Computed properties of HfNi6Sb (P4/mmm)

HfNi6Sb was built from HfNi6Sn (P4/mmm; itself a constructed crystal) by replacing Sn by Sb.

Our DFT code relaxed the cell in r2SCAN, with our DFT code's soft PAW datasets, plane waves to 500 eV, Gaussian smearing of 0.1 eV. A copy was also relaxed with the hybrid HSE06 (our DFT code) and PBEsol (our DFT code).

Computing times, on virtual CPUs of a shared AMD EPYC server
Method | k-points | One run
r2SCAN (our DFT code) | 10×10×5 | 63 s on 1 CPU
PBEsol (our DFT code) | 10×10×5 | 38 s on 1 CPU
TM (VASP) | 10×10×5 | not given
r2SCAN+SOC (our DFT code) | 10×10×5 | 1.8 min on 12 CPUs
HSE06 (our DFT code) | 8×8×4 | 55 s on 6 CPUs
One run is the wall time to compute the 8-atom cell from scratch, at fixed geometry with those k-points, plus any analysis of its bands, orbitals and charges, which differs between methods.

The properties listed below are for a state with no moment on Ni. The resistivity is only the part that phonons cause in a perfect, ordered crystal, by the Boltzmann equation with harmonic phonons and no thermal expansion. In tests, half of 74 compounds measured 1.1 to 2 times r2SCAN's value, or 1.2 to 2.1 times PBEsol's, in part from their defects. A quarter measured more, carbides often several times as much, and a few about a third less than was computed. Spin-orbit coupling is left out, and can matter with Hf: in tests with Ta, W, Re, Ir and Pt, leaving it out put the resistivity 4 to 36% low. The mean over directions is the inverse of the mean conductivity, and is near a polycrystal's value. HSE06 tends to make a metal's bands too wide and its moments too large, so a GGA is often nearer to measurement.

The crystal is tetragonal (P4/mmm). Its primitive cell in extended XYZ format, in Å:
8
Lattice="3.7016 0 0 0 3.7016 0 0 0 7.3448" pbc="T T T"
Ni 1.851 1.851 0
Ni 1.851 1.851 3.672
Ni 0 1.851 1.839
Ni 0 1.851 5.506
Ni 1.851 0 1.839
Ni 1.851 0 5.506
Sb 0 0 3.672
Hf 0 0 0

Property | r2SCAN | HSE06 | PBEsol
Formation energy (eV/atom) | −0.285 | −0.314 | −0.351
Volume per atom (Å³) | 12.58 | 12.54 | 12.45
Resistivity from phonons at 300 K (mean over directions), in μΩ cm | 29.7 | n/a | 29.3
Bulk modulus (GPa) | n/a | n/a | 197

It has no band gap in r2SCAN, and the states at the Fermi level are mainly Ni d. It has none in HSE06 either.

At 0 K, r2SCAN finds no imaginary vibration in a supercell of 256 atoms.